Relaxed surfaces of ScC3Ti6O6 (P-31m)

Miller indices refer to the conventional cell with roughly a = 5.2 Å, c = 7.6 Å. A slab's termination, or an adsorbate's site, needn't be the most stable one. Unless it was free, the lattice is the bulk crystal's, which may come from another functional.

A (0001) slab (12 C, 24 O, 4 Sc and 24 Ti atoms), relaxed in r2SCAN:
64
Lattice="5.1753 0 0 0 8.9639 0 0 0 29.9633" pbc="T T F"
Sc 0.005 0 7.758
O 1.661 0 8.764
O 4.347 1.421 8.761
O 4.347 7.543 8.761
O 1.722 2.969 8.946
O 4.321 4.482 8.94
O 1.722 5.995 8.946
Ti 3.438 3.019 9.929
Ti 0.875 4.482 9.882
Ti 3.438 5.945 9.929
Ti 0.887 1.542 10.045
Ti 0.887 7.422 10.045
Ti 3.399 0 10.053
C 5.167 0 11.224
C 2.593 1.505 11.228
C 5.171 2.995 11.216
C 2.594 4.482 11.19
C 5.171 5.969 11.216
C 2.593 7.459 11.228
Ti 4.283 1.511 12.446
Ti 1.726 2.959 12.436
Ti 4.37 4.482 12.43
Ti 1.726 6.005 12.436
Ti 4.283 7.453 12.446
Ti 1.725 0 12.455
O 3.544 0 13.587
O 0.802 1.415 13.598
O 3.41 3.083 13.58
O 0.966 4.482 13.588
O 3.41 5.881 13.58
O 0.802 7.549 13.598
Sc 0.005 0 14.998
Sc 2.583 4.482 14.965
O 1.622 0 16.375
O 4.353 1.399 16.384
O 1.785 3.067 16.365
O 4.219 4.482 16.377
O 1.785 5.897 16.365
O 4.353 7.565 16.384
Ti 3.393 0 17.533
Ti 0.862 1.523 17.527
Ti 3.48 2.971 17.517
Ti 0.863 4.482 17.509
Ti 3.48 5.993 17.517
Ti 0.862 7.441 17.527
C 2.592 1.487 18.747
C 5.17 2.977 18.735
C 2.596 4.482 18.739
C 5.17 5.987 18.735
C 2.592 7.477 18.747
C 5.169 0 18.774
Ti 1.7 2.94 19.918
Ti 4.364 4.482 19.911
Ti 1.7 6.024 19.918
Ti 4.325 1.463 20.034
Ti 4.325 7.501 20.034
Ti 1.713 0 20.082
O 3.442 0 21.024
O 0.866 1.513 21.017
O 0.866 7.451 21.017
O 3.416 3.061 21.202
O 0.927 4.482 21.199
O 3.416 5.903 21.202
Sc 2.583 4.482 22.206

A (0001) slab (6 C, 12 O, 2 Sc and 12 Ti atoms), relaxed in r2SCAN with the first 10 atoms held:
32
Lattice="5.1753 0 0 -2.5877 4.482 0 0 0 28.5707" pbc="T T F"
O 3.549 0 12.196
O 0.813 1.409 12.196
O -1.774 3.073 12.196
Sc 0 0 13.589
O 1.626 0 14.982
O -0.813 1.409 14.982
O 1.774 3.073 14.982
Ti 3.427 0 16.13
Ti 0.874 1.514 16.13
Ti -1.714 2.968 16.13
O 1.727 0 7.592
O -0.863 1.495 7.592
O 1.724 2.987 7.592
Ti 3.457 0 8.516
Ti 0.859 1.488 8.516
Ti -1.728 2.994 8.516
C 0 0 9.832
C 2.588 1.494 9.84
C 0 2.988 9.84
Ti 1.748 0 11.053
Ti -0.874 1.514 11.053
Ti 1.714 2.968 11.053
C 2.588 1.494 17.349
C 0 2.988 17.349
C 0 0 17.367
Ti 1.767 0 18.54
Ti -0.884 1.53 18.54
Ti 1.704 2.952 18.54
O 3.527 0 19.811
O 0.824 1.427 19.811
O -1.764 3.054 19.811
Sc 0 0 20.863

A (2-1-12) slab (15 C, 30 O, 5 Sc and 30 Ti atoms), relaxed in r2SCAN:
80
Lattice="8.9639 0 0 0 9.1384 0 0 0 23.6678" pbc="T T F"
O 1.36 1.384 7.408
O 7.604 1.384 7.408
C 4.482 7.721 7.474
O 1.386 4.719 7.639
O 7.578 4.719 7.639
O 4.482 4.905 7.644
C 1.487 7.696 7.552
C 7.477 7.696 7.552
Ti 2.964 0.08 7.657
Ti 6 0.08 7.657
O 4.482 1.33 7.677
Sc 0 2.958 7.713
Ti 0 6.209 7.71
Ti 3.013 6.206 7.657
Ti 5.951 6.206 7.657
Ti 0 0.016 7.776
O 3.043 0.04 9.546
O 5.921 0.04 9.546
Sc 4.482 1.699 9.72
O 0 3.282 9.69
Ti 1.557 4.688 9.725
Ti 4.482 4.73 9.653
Ti 7.407 4.688 9.725
C 0 6.203 9.696
C 2.993 6.209 9.679
C 5.971 6.209 9.679
Ti 1.547 7.677 9.724
Ti 7.417 7.677 9.724
O 0 9.1 9.697
O 3.064 3.234 9.807
O 5.9 3.234 9.807
Ti 4.482 7.671 9.755
O 1.405 7.714 11.719
O 7.559 7.714 11.719
Sc 0 0.173 11.834
O 4.482 1.833 11.837
Ti 0 3.276 11.824
C 1.491 4.742 11.834
C 4.482 4.742 11.834
C 7.473 4.742 11.834
Ti 0 6.208 11.844
Ti 2.977 6.228 11.792
Ti 5.987 6.228 11.792
O 4.482 7.65 11.83
O 1.405 1.77 11.949
O 7.559 1.77 11.949
Ti 2.977 3.256 11.876
Ti 5.987 3.256 11.876
Ti 1.547 1.807 13.944
Ti 4.482 1.813 13.913
Ti 7.417 1.807 13.944
Ti 1.557 4.795 13.943
Ti 7.407 4.795 13.943
O 3.064 6.25 13.861
O 5.9 6.25 13.861
Sc 4.482 7.785 13.947
O 0 0.384 13.971
C 0 3.281 13.972
C 2.993 3.275 13.989
C 5.971 3.275 13.989
Ti 4.482 4.754 14.015
O 0 6.202 13.978
O 3.043 0.306 14.122
O 5.921 0.306 14.122
Ti 0 0.33 15.892
Ti 2.964 0.266 16.011
Ti 6 0.266 16.011
Ti 0 3.275 15.958
Ti 3.013 3.278 16.01
Ti 5.951 3.278 16.01
O 4.482 4.579 16.024
O 1.386 4.765 16.029
O 7.578 4.765 16.029
Sc 0 6.526 15.955
O 4.482 8.154 15.991
C 1.487 1.787 16.116
C 7.477 1.787 16.116
C 4.482 1.763 16.193
O 1.36 8.1 16.26
O 7.604 8.1 16.26
